Relaxed surfaces of GdMgNi4 (F-43m)

Miller indices refer to the conventional cell with roughly a = 7.0 Å. A slab's termination, or an adsorbate's site, needn't be the most stable one. Unless it was free, the lattice is the bulk crystal's, which may come from another functional.

A (100) slab with C added as an adsorbate (1 C, 6 Gd, 6 Mg and 24 Ni atoms, net moment 39.2 μB), relaxed in r2SCAN with the first 19 atoms held:
37
Lattice="6.9646 0 0 0 6.9646 0 0 0 25.8269" pbc="T T F"
Mg 5.223 1.741 6.505
Ni 2.729 0.988 7.462
Ni 0.754 2.495 7.462
Ni 5.975 4.237 7.458
Ni 4.471 6.21 7.458
Gd 3.274 3.689 8.003
Gd 0.208 6.758 8.003
Ni 4.388 0.899 9.081
Ni 6.059 2.583 9.081
Ni 0.82 4.308 9.112
Ni 2.662 6.139 9.112
Mg 1.741 1.741 9.88
Mg 5.223 5.223 9.877
Ni 6.127 0.84 10.775
Ni 4.32 2.642 10.775
Ni 2.621 4.341 10.796
Ni 0.862 6.106 10.796
Gd 3.498 0 11.663
Gd 6.949 3.482 11.663
Ni 0.874 0.847 12.542
Ni 2.608 2.636 12.542
Ni 4.304 4.338 12.536
Ni 6.143 6.109 12.536
Mg 5.224 1.74 13.445
Mg 1.741 5.224 13.447
Ni 2.697 0.865 14.225
Ni 0.786 2.618 14.226
Ni 6.014 4.355 14.219
Ni 4.433 6.09 14.221
Gd 0.266 0.165 15.377
Gd 3.219 3.318 15.376
Ni 4.634 0.777 15.858
Ni 5.817 2.703 15.857
Ni 0.527 4.197 15.988
Ni 2.954 6.253 15.99
C 1.741 5.223 16.568
Mg 5.223 5.224 16.84

A (100) slab with C added as an adsorbate (1 C, 6 Gd, 6 Mg and 24 Ni atoms, net moment 38.9 μB), relaxed in r2SCAN with the first 19 atoms held:
37
Lattice="6.9646 0 0 0 6.9646 0 0 0 25.8269" pbc="T T F"
Mg 5.223 1.741 6.505
Ni 2.729 0.988 7.462
Ni 0.754 2.495 7.462
Ni 5.975 4.237 7.458
Ni 4.471 6.21 7.458
Gd 3.274 3.689 8.003
Gd 0.208 6.758 8.003
Ni 4.388 0.899 9.081
Ni 6.059 2.583 9.081
Ni 0.82 4.308 9.112
Ni 2.662 6.139 9.112
Mg 1.741 1.741 9.88
Mg 5.223 5.223 9.877
Ni 6.127 0.84 10.775
Ni 4.32 2.642 10.775
Ni 2.621 4.341 10.796
Ni 0.862 6.106 10.796
Gd 3.498 0 11.663
Gd 6.949 3.482 11.663
Ni 0.863 0.846 12.525
Ni 2.632 2.622 12.524
Ni 4.325 4.314 12.552
Ni 6.135 6.119 12.552
Mg 5.231 1.738 13.477
Mg 1.745 5.217 13.474
Ni 2.687 0.8 14.194
Ni 0.875 2.603 14.185
Ni 6.037 4.401 14.246
Ni 4.399 6.053 14.232
Gd 0.252 0.242 15.429
Gd 3.24 3.231 15.428
Ni 4.487 0.723 15.871
Ni 5.956 2.678 15.941
Ni 0.803 4.493 15.937
Ni 2.76 5.962 15.868
C 0.766 2.717 16.028
Mg 5.251 5.195 16.81

A (100) slab (6 Gd, 6 Mg and 24 Ni atoms, net moment 37.9 μB), relaxed in r2SCAN with the first 19 atoms held:
36
Lattice="6.9646 0 0 0 6.9646 0 0 0 25.8269" pbc="T T F"
Mg 5.223 1.741 6.505
Ni 2.729 0.988 7.462
Ni 0.754 2.495 7.462
Ni 5.975 4.237 7.458
Ni 4.471 6.21 7.458
Gd 3.274 3.689 8.003
Gd 0.208 6.758 8.003
Ni 4.388 0.899 9.081
Ni 6.059 2.583 9.081
Ni 0.82 4.308 9.112
Ni 2.662 6.139 9.112
Mg 1.741 1.741 9.88
Mg 5.223 5.223 9.877
Ni 6.127 0.84 10.775
Ni 4.32 2.642 10.775
Ni 2.621 4.341 10.796
Ni 0.862 6.106 10.796
Gd 3.498 0 11.663
Gd 6.949 3.482 11.663
Ni 0.862 0.859 12.532
Ni 2.621 2.624 12.532
Ni 4.32 4.321 12.552
Ni 6.127 6.126 12.552
Mg 1.741 5.223 13.448
Mg 5.223 1.741 13.45
Ni 2.662 0.828 14.217
Ni 0.82 2.655 14.217
Ni 6.059 4.381 14.244
Ni 4.388 6.066 14.244
Gd 0.208 0.203 15.326
Gd 3.274 3.279 15.326
Ni 4.472 0.754 15.868
Ni 5.975 2.729 15.868
Ni 0.748 4.468 15.867
Ni 2.735 5.979 15.867
Mg 5.224 5.224 16.826

A (100) slab with O added as an adsorbate (6 Gd, 6 Mg, 24 Ni and 1 O atoms, net moment 37.3 μB), relaxed in r2SCAN with the first 19 atoms held:
37
Lattice="6.9646 0 0 0 6.9646 0 0 0 25.8269" pbc="T T F"
Mg 5.223 1.741 6.505
Ni 2.729 0.988 7.462
Ni 0.754 2.495 7.462
Ni 5.975 4.237 7.458
Ni 4.471 6.21 7.458
Gd 3.274 3.689 8.003
Gd 0.208 6.758 8.003
Ni 4.388 0.899 9.081
Ni 6.059 2.583 9.081
Ni 0.82 4.308 9.112
Ni 2.662 6.139 9.112
Mg 1.741 1.741 9.88
Mg 5.223 5.223 9.877
Ni 6.127 0.84 10.775
Ni 4.32 2.642 10.775
Ni 2.621 4.341 10.796
Ni 0.862 6.106 10.796
Gd 3.498 0 11.663
Gd 6.949 3.482 11.663
Ni 0.865 0.859 12.531
Ni 2.62 2.63 12.528
Ni 4.325 4.314 12.551
Ni 6.144 6.117 12.553
Mg 1.715 5.249 13.448
Mg 5.276 1.686 13.494
Ni 2.685 0.859 14.2
Ni 0.823 2.647 14.21
Ni 4.372 6.07 14.194
Ni 6.063 4.399 14.264
Gd 3.338 3.283 15.313
Gd 0.294 0.248 15.547
Ni 0.826 4.425 15.829
Ni 2.717 5.928 15.805
Ni 4.399 0.719 15.896
Ni 5.992 2.805 15.911
Mg 5.244 5.283 16.924
O 5.75 0.193 17.061

A (100) slab with O added as an adsorbate (6 Gd, 6 Mg, 24 Ni and 1 O atoms, net moment 37 μB), relaxed in r2SCAN with the first 19 atoms held:
37
Lattice="6.9646 0 0 0 6.9646 0 0 0 25.8269" pbc="T T F"
Mg 5.223 1.741 6.505
Ni 2.729 0.988 7.462
Ni 0.754 2.495 7.462
Ni 5.975 4.237 7.458
Ni 4.471 6.21 7.458
Gd 3.274 3.689 8.003
Gd 0.208 6.758 8.003
Ni 4.388 0.899 9.081
Ni 6.059 2.583 9.081
Ni 0.82 4.308 9.112
Ni 2.662 6.139 9.112
Mg 1.741 1.741 9.88
Mg 5.223 5.223 9.877
Ni 6.127 0.84 10.775
Ni 4.32 2.642 10.775
Ni 2.621 4.341 10.796
Ni 0.862 6.106 10.796
Gd 3.498 0 11.663
Gd 6.949 3.482 11.663
Ni 0.861 0.862 12.522
Ni 2.618 2.626 12.53
Ni 6.13 6.115 12.546
Ni 4.329 4.315 12.553
Mg 1.738 5.222 13.429
Mg 5.251 1.722 13.455
Ni 2.674 0.836 14.21
Ni 0.816 2.665 14.206
Ni 4.376 6.072 14.22
Ni 6.038 4.368 14.294
Gd 3.322 3.294 15.271
Gd 0.249 0.179 15.362
Ni 2.733 5.945 15.839
Ni 4.393 0.736 15.911
Ni 0.778 4.45 15.861
Ni 6.049 2.72 16.019
Mg 5.227 5.252 16.813
O 5.912 1.055 16.878
